Relaxed structures from a DFT study of gaseous Ge(iPr)Cl3; name: trichloro(isopropyl)germane

They can include metastable forms and fragments. An ion may have rearranged or come apart. Learned potentials proposed many of the starting structures.

The neutral form of Ge(iPr)Cl3 (3 C, 3 Cl, 1 Ge and 7 H atoms, singlet), relaxed in ωB97X-D3(BJ):
14
pbc="F F F"
Ge 0.579 1.466 -0.442
C 0.245 -0.692 1.385
C -0.47 -0.027 0.207
C -0.758 -0.996 -0.943
H 1.216 -1.111 1.073
H 0.429 0.016 2.208
H -0.365 -1.52 1.78
H -1.413 0.431 0.553
H 0.175 -1.427 -1.339
H -1.286 -0.504 -1.773
H -1.386 -1.829 -0.587
Cl 2.466 0.804 -1.183
Cl -0.4 2.494 -2.031
Cl 0.969 2.894 1.091

The cation of Ge(iPr)Cl3 (3 C, 3 Cl, 1 Ge and 7 H atoms, charge +1, doublet), relaxed in ωB97X-D3(BJ):
14
pbc="F F F"
Ge 0.498 1.74 0.18
C 0.18 -1.084 1.114
C -0.518 -0.266 0.082
C -0.435 -0.653 -1.355
H 1.199 -1.372 0.815
H 0.179 -0.63 2.114
H -0.41 -2.023 1.194
H -1.466 0.205 0.401
H 0.581 -0.938 -1.664
H -0.857 0.095 -2.04
H -1.069 -1.561 -1.452
Cl 2.447 1.288 -0.383
Cl -0.582 2.89 -1.173
Cl 0.256 2.309 2.164

The anion of Ge(iPr)Cl3 (3 C, 3 Cl, 1 Ge and 7 H atoms, charge -1, doublet), relaxed in ωB97X-D3(BJ):
14
pbc="F F F"
Ge -1.18 1.02 0.845
C 0.268 -0.089 -1.474
C -0.096 -0.402 -0.025
C 1.138 -0.682 0.836
H 0.809 -0.94 -1.931
H 0.917 0.799 -1.533
H -0.628 0.112 -2.08
H -0.77 -1.273 0.011
H 0.856 -0.943 1.868
H 1.728 -1.521 0.422
H 1.795 0.204 0.873
Cl -2.132 -0.416 2.506
Cl -2.89 1.241 -0.574
Cl 0.186 2.89 0.256

The neutral form of Ge(iPr)Cl2 (3 C, 2 Cl, 1 Ge and 7 H atoms, doublet), relaxed in ωB97X-D3(BJ):
13
pbc="F F F"
Ge -1.885 -0.207 0.049
C 0.541 0.056 -1.488
C 0.064 -0.52 -0.155
C 0.798 0.069 1.051
H 1.622 -0.122 -1.613
H 0.375 1.144 -1.53
H 0.024 -0.4 -2.346
H 0.162 -1.619 -0.157
H 1.879 -0.133 0.962
H 0.662 1.161 1.103
H 0.447 -0.365 1.999
Cl -2.183 1.934 0.16
Cl -2.506 -0.997 1.964

The cation of Ge(iPr)Cl2 (3 C, 2 Cl, 1 Ge and 7 H atoms, charge +1, singlet), relaxed in ωB97X-D3(BJ):
13
pbc="F F F"
Ge -1.345 1.07 -0.394
C -0.173 -1.125 0.994
C 0.002 -0.323 -0.3
C 1.389 0.295 -0.507
H 0.535 -1.968 0.972
H 0.056 -0.519 1.884
H -1.185 -1.543 1.099
H -0.268 -0.947 -1.174
H 2.123 -0.524 -0.559
H 1.462 0.868 -1.443
H 1.675 0.946 0.333
Cl -1.148 2.765 -1.551
Cl -3.123 1.006 0.646

The anion of Ge(iPr)Cl2 (3 C, 2 Cl, 1 Ge and 7 H atoms, charge -1, singlet), relaxed in ωB97X-D3(BJ):
13
pbc="F F F"
Ge 1.321 -1.365 0.411
C -1.092 -0.406 -0.922
C 0.09 0.153 -0.129
C -0.376 0.902 1.12
H -1.815 0.386 -1.203
H -1.649 -1.155 -0.328
H -0.753 -0.902 -1.845
H 0.681 0.83 -0.769
H -1.087 1.716 0.874
H -0.896 0.221 1.821
H 0.475 1.345 1.661
Cl 3.048 0.041 1.063
Cl 2.053 -1.768 -1.753
